Relaxed structures from a DFT study of the ligand transfer F* + SiCl4 → Cl* + SiFCl3, which hands Cl to a top Ga atom (originally bonded to 3 F and 2 O) on fluorinated β-Ga2O3(010), with 11.6 F per nm²

They can include metastable forms and reference structures, such as a clean host or a free molecule. Learned potentials proposed many of the starting structures, and made any amorphous part.

A slab (Cl4F32Ga48O56Si), relaxed in r2SCAN+rVV10 with the first 48 atoms held:
141
Lattice="11.595 0 0 -2.9132 11.8541 0 0 0 27.5" pbc="T T F"
F 0.421 1.846 6.002
F 6.207 1.847 6.006
F 2.45 10.017 6.001
F 8.243 10.016 6
F 1.438 5.93 6.186
F 7.235 5.929 6.186
F 4.337 5.929 6.371
F 10.134 5.93 6.371
Ga 0.072 5.023 7.224
Ga 5.868 5.022 7.224
Ga 2.802 6.839 7.224
Ga 8.6 6.838 7.224
F 1.545 0.019 7.572
F 7.342 0.02 7.572
Ga 1.18 1.976 7.566
Ga 6.975 1.976 7.567
O 1.456 3.825 7.609
F 4.438 3.794 7.647
O 7.253 3.825 7.608
F 10.237 3.793 7.646
O 1.418 8.035 7.608
O 7.216 8.034 7.609
F -1.565 8.067 7.646
F 4.232 8.066 7.645
Ga 1.692 9.885 7.566
Ga 7.489 9.884 7.566
F 1.327 11.842 7.574
F 7.126 11.844 7.573
O 0.003 5.939 8.832
O 2.871 5.923 8.832
O 5.801 5.938 8.832
O 8.669 5.922 8.832
O 2.711 2.022 8.922
O 8.508 2.022 8.923
Ga 2.882 4.02 8.894
Ga 8.68 4.019 8.893
Ga -0.009 7.841 8.893
Ga 5.79 7.84 8.894
O 0.161 9.838 8.921
O 5.959 9.839 8.92
Ga 4.268 1.071 9.055
Ga 10.066 1.071 9.054
O 0.104 1.823 9.086
O 5.9 1.823 9.087
O 2.77 10.037 9.085
O 8.567 10.038 9.085
Ga -1.396 10.79 9.053
Ga 4.402 10.79 9.053
Ga -0.035 4.845 10.315
Ga 5.764 4.85 10.323
Ga 2.906 7.015 10.319
Ga 8.712 7.011 10.322
O 4.159 3.97 10.376
O 9.954 3.969 10.373
O -1.284 7.9 10.374
O 4.516 7.888 10.374
O 1.541 3.848 10.468
O 7.333 3.845 10.469
O 1.339 8.022 10.471
O 7.134 8.006 10.467
O 4.266 0.074 10.608
O 10.064 0.059 10.587
Ga 1.345 1.858 10.56
Ga 7.131 1.853 10.565
Ga 1.532 10.016 10.567
Ga 7.33 10.002 10.559
O -1.39 11.801 10.584
O 4.409 11.797 10.586
O 0.061 5.884 11.843
Ga 2.991 4.077 11.89
Ga 8.772 4.073 11.886
O 5.856 5.856 11.875
O 2.808 5.994 11.861
O 8.604 5.986 11.86
Ga -0.107 7.799 11.891
Ga 5.697 7.773 11.886
O 2.794 2.084 11.994
O 8.588 2.082 11.981
O 0.087 9.787 11.991
O 5.888 9.769 11.98
Ga 10.161 1.081 12.128
O 0.172 1.96 12.075
O 5.967 1.958 12.089
O 2.694 9.924 12.09
O 8.506 9.889 12.074
Ga -1.489 10.778 12.122
Ga 4.316 10.773 12.127
Ga 4.364 1.071 12.182
O 4.184 4.132 13.407
O 10.012 4.114 13.358
Ga 5.837 4.837 13.41
Ga 0.035 4.88 13.371
Ga 2.823 7.026 13.378
Ga 8.616 6.986 13.399
O -1.343 7.728 13.373
O 4.462 7.752 13.356
O 1.586 3.924 13.491
O 7.41 3.908 13.534
O 7.065 7.944 13.526
O 1.261 7.954 13.525
O 1.462 0.008 13.612
Ga 1.452 1.904 13.553
Ga 7.255 1.899 13.561
Ga 7.232 9.943 13.553
Ga 1.435 9.98 13.59
O 7.225 11.844 13.616
O 4.377 11.852 13.616
O 4.334 0.032 13.716
F -0.096 2.143 14.801
F 5.741 2.13 14.805
O 8.686 2.105 14.842
O -0.001 9.741 14.843
F 3.005 9.679 14.775
F 8.786 9.706 14.806
O 2.872 2.145 14.851
Ga 2.995 4 14.87
Ga 8.946 3.95 14.881
F 0.124 5.933 14.868
F 5.909 5.945 14.878
F 8.592 5.91 14.887
F 2.851 5.955 14.886
Ga -0.256 7.897 14.882
Ga 5.536 7.895 14.874
O 5.823 9.737 14.854
Ga 10.07 0.906 15.226
Ga -1.39 10.939 15.215
Ga 4.442 10.93 15.224
Ga 4.273 0.981 15.356
F 11.581 -0.001 16.073
F 2.988 11.775 16.09
F 4.317 4.109 16.285
F -0.1 11.841 16.258
F 5.824 11.847 16.264
F 9.733 4.09 16.436
F 4.763 7.744 16.436
F -0.962 7.728 16.468
Cl 1.776 4.164 16.99
Cl 4.552 1.845 17.678
Si 3.678 3.793 17.954
Cl 4.88 5.279 18.622
Cl 2.768 3.264 19.745

A slab (Cl4F32Ga48O56Si), relaxed in r2SCAN+rVV10 with the first 48 atoms held:
141
Lattice="11.595 0 0 -2.9132 11.8541 0 0 0 27.5" pbc="T T F"
F 0.421 1.846 6.002
F 6.207 1.847 6.006
F 2.45 10.017 6.001
F 8.243 10.016 6
F 1.438 5.93 6.186
F 7.235 5.929 6.186
F 4.337 5.929 6.371
F 10.134 5.93 6.371
Ga 0.072 5.023 7.224
Ga 5.868 5.022 7.224
Ga 2.802 6.839 7.224
Ga 8.6 6.838 7.224
F 1.545 0.019 7.572
F 7.342 0.02 7.572
Ga 1.18 1.976 7.566
Ga 6.975 1.976 7.567
O 1.456 3.825 7.609
F 4.438 3.794 7.647
O 7.253 3.825 7.608
F 10.237 3.793 7.646
O 1.418 8.035 7.608
O 7.216 8.034 7.609
F -1.565 8.067 7.646
F 4.232 8.066 7.645
Ga 1.692 9.885 7.566
Ga 7.489 9.884 7.566
F 1.327 11.842 7.574
F 7.126 11.844 7.573
O 0.003 5.939 8.832
O 2.871 5.923 8.832
O 5.801 5.938 8.832
O 8.669 5.922 8.832
O 2.711 2.022 8.922
O 8.508 2.022 8.923
Ga 2.882 4.02 8.894
Ga 8.68 4.019 8.893
Ga -0.009 7.841 8.893
Ga 5.79 7.84 8.894
O 0.161 9.838 8.921
O 5.959 9.839 8.92
Ga 4.268 1.071 9.055
Ga 10.066 1.071 9.054
O 0.104 1.823 9.086
O 5.9 1.823 9.087
O 2.77 10.037 9.085
O 8.567 10.038 9.085
Ga -1.396 10.79 9.053
Ga 4.402 10.79 9.053
Ga -0.034 4.85 10.321
Ga 5.765 4.851 10.324
Ga 2.906 7.015 10.32
Ga 8.707 7.01 10.323
O 4.16 3.97 10.366
O 9.956 3.969 10.372
O -1.284 7.893 10.375
O 4.514 7.89 10.375
O 1.539 3.848 10.469
O 7.335 3.846 10.472
O 1.335 8.018 10.471
O 7.134 8.011 10.469
O 4.267 0.068 10.601
O 10.064 0.06 10.588
Ga 1.344 1.856 10.561
Ga 7.135 1.855 10.564
Ga 1.531 10.01 10.565
Ga 7.33 10.002 10.56
O -1.391 11.8 10.585
O 4.409 11.797 10.587
Ga 2.99 4.076 11.879
Ga 8.783 4.072 11.889
O 0.065 5.876 11.859
O 5.87 5.868 11.868
O 2.805 5.992 11.86
O 8.609 5.986 11.864
Ga -0.112 7.79 11.893
Ga 5.687 7.778 11.891
O 2.793 2.08 11.987
O 8.59 2.082 11.984
O 0.084 9.782 11.988
O 5.88 9.771 11.983
Ga 10.164 1.082 12.129
O 0.173 1.962 12.078
O 5.971 1.953 12.088
O 2.696 9.913 12.088
O 8.502 9.897 12.078
Ga -1.49 10.781 12.125
Ga 4.31 10.778 12.129
Ga 4.364 1.074 12.163
O 4.223 4.116 13.34
O 10.028 4.105 13.359
Ga 0.061 4.862 13.388
Ga 5.857 4.853 13.407
Ga 2.812 7.002 13.394
Ga 8.612 6.992 13.4
O -1.351 7.743 13.371
O 4.449 7.739 13.37
O 1.617 3.912 13.52
O 7.42 3.908 13.537
O 1.257 7.951 13.531
O 7.063 7.954 13.527
O 1.457 0.013 13.617
O 7.273 0.003 13.622
Ga 1.457 1.915 13.558
Ga 7.251 1.906 13.564
Ga 7.222 9.944 13.554
Ga 1.426 9.964 13.576
O 7.215 11.845 13.619
O 4.329 0.013 13.681
F -0.101 2.137 14.804
O 2.887 2.128 14.849
F 5.724 2.118 14.816
O -0.006 9.744 14.842
F 2.99 9.699 14.8
F 8.776 9.712 14.815
O 8.68 2.106 14.85
Ga 3.141 3.973 14.863
Ga 8.958 3.952 14.879
F 0.09 5.933 14.877
F 2.766 5.918 14.883
F 8.609 5.91 14.885
F 5.942 5.967 14.863
Ga -0.264 7.897 14.882
Ga 5.53 7.898 14.884
O 5.804 9.743 14.853
Ga 10.06 0.906 15.227
Ga -1.396 10.939 15.214
Ga 4.42 10.938 15.227
Ga 4.266 0.947 15.309
F 11.571 0.002 16.083
F 2.923 11.812 16.1
F 4.285 4.213 16.194
F -0.089 11.843 16.26
F 5.788 11.852 16.269
F 9.752 4.079 16.434
F -0.968 7.747 16.473
F 4.785 7.744 16.459
Cl 1.558 3.737 17.218
Cl 4.436 1.888 17.853
Si 3.117 3.358 18.498
Cl 4.096 5.017 19.034
Cl 2.25 2.536 20.131

A slab (Cl4F32Ga48O56Si), relaxed in r2SCAN+rVV10 with the first 48 atoms held:
141
Lattice="11.595 0 0 -2.9132 11.8541 0 0 0 27.5" pbc="T T F"
F 0.421 1.846 6.002
F 6.207 1.847 6.006
F 2.45 10.017 6.001
F 8.243 10.016 6
F 1.438 5.93 6.186
F 7.235 5.929 6.186
F 4.337 5.929 6.371
F 10.134 5.93 6.371
Ga 0.072 5.023 7.224
Ga 5.868 5.022 7.224
Ga 2.802 6.839 7.224
Ga 8.6 6.838 7.224
F 1.545 0.019 7.572
F 7.342 0.02 7.572
Ga 1.18 1.976 7.566
Ga 6.975 1.976 7.567
O 1.456 3.825 7.609
F 4.438 3.794 7.647
O 7.253 3.825 7.608
F 10.237 3.793 7.646
O 1.418 8.035 7.608
O 7.216 8.034 7.609
F -1.565 8.067 7.646
F 4.232 8.066 7.645
Ga 1.692 9.885 7.566
Ga 7.489 9.884 7.566
F 1.327 11.842 7.574
F 7.126 11.844 7.573
O 0.003 5.939 8.832
O 2.871 5.923 8.832
O 5.801 5.938 8.832
O 8.669 5.922 8.832
O 2.711 2.022 8.922
O 8.508 2.022 8.923
Ga 2.882 4.02 8.894
Ga 8.68 4.019 8.893
Ga -0.009 7.841 8.893
Ga 5.79 7.84 8.894
O 0.161 9.838 8.921
O 5.959 9.839 8.92
Ga 4.268 1.071 9.055
Ga 10.066 1.071 9.054
O 0.104 1.823 9.086
O 5.9 1.823 9.087
O 2.77 10.037 9.085
O 8.567 10.038 9.085
Ga -1.396 10.79 9.053
Ga 4.402 10.79 9.053
Ga 5.764 4.847 10.321
Ga -0.034 4.851 10.322
Ga 2.906 7.014 10.318
Ga 8.708 7.009 10.323
O 4.159 3.969 10.373
O 9.957 3.969 10.374
O -1.283 7.892 10.375
O 4.513 7.891 10.373
O 1.54 3.849 10.471
O 7.335 3.845 10.472
O 1.336 8.019 10.47
O 7.134 8.008 10.467
O 4.266 0.072 10.603
O 10.065 0.059 10.587
Ga 1.342 1.86 10.563
Ga 7.134 1.856 10.566
Ga 1.529 10.012 10.564
Ga 7.329 10.001 10.558
O -1.393 11.803 10.583
O 4.409 11.799 10.585
Ga 2.99 4.077 11.889
Ga 8.785 4.07 11.892
O 0.063 5.877 11.861
O 5.864 5.865 11.864
O 2.809 5.991 11.857
O 8.607 5.983 11.862
Ga -0.11 7.793 11.894
Ga 5.689 7.777 11.887
O 2.792 2.085 11.994
O 8.589 2.083 11.983
O 0.082 9.787 11.984
O 5.882 9.77 11.979
Ga 10.162 1.082 12.127
O 0.171 1.966 12.081
O 5.968 1.954 12.092
O 2.694 9.918 12.086
O 8.503 9.888 12.073
Ga -1.493 10.78 12.121
Ga 4.311 10.776 12.124
Ga 4.361 1.074 12.169
O 4.22 4.116 13.373
O 10.019 4.114 13.373
Ga 0.053 4.869 13.393
Ga 5.857 4.856 13.399
Ga 2.81 7.018 13.38
Ga 8.614 6.989 13.397
O -1.352 7.743 13.372
O 4.453 7.742 13.361
O 1.609 3.918 13.526
O 7.412 3.906 13.538
O 7.056 7.938 13.524
O 1.25 7.956 13.517
Ga 7.224 9.938 13.548
O 1.453 0.011 13.61
O 7.278 -0.001 13.616
Ga 1.452 1.914 13.564
Ga 7.245 1.901 13.567
Ga 1.427 9.97 13.577
O 7.219 11.84 13.612
O 4.328 0.022 13.694
F -0.107 2.141 14.809
F 5.708 2.133 14.831
O 8.677 2.1 14.841
O -0.004 9.746 14.839
F 2.996 9.681 14.779
O 5.816 9.733 14.846
F 8.776 9.699 14.805
O 2.861 2.133 14.866
Ga 3.114 3.984 14.872
Ga 8.938 3.951 14.887
F 0.08 5.939 14.882
F 2.76 5.944 14.86
F 5.888 5.936 14.883
F 8.585 5.916 14.884
Ga -0.264 7.899 14.882
Ga 5.527 7.888 14.88
Ga 10.062 0.903 15.218
Ga -1.404 10.932 15.205
Ga 4.437 10.921 15.216
Ga 4.25 0.956 15.327
F 2.966 11.786 16.068
F 8.662 11.845 16.068
F -0.113 11.844 16.251
F 5.817 11.84 16.258
F 9.643 4.083 16.477
F 3.823 4.202 16.454
F -0.959 7.772 16.479
F 4.78 7.769 16.454
Cl 4.49 1.84 17.79
Cl 1.453 10.394 18.523
Si 5.143 0.317 19.048
Cl 7.154 0.267 19.007
Cl 4.496 0.855 20.878
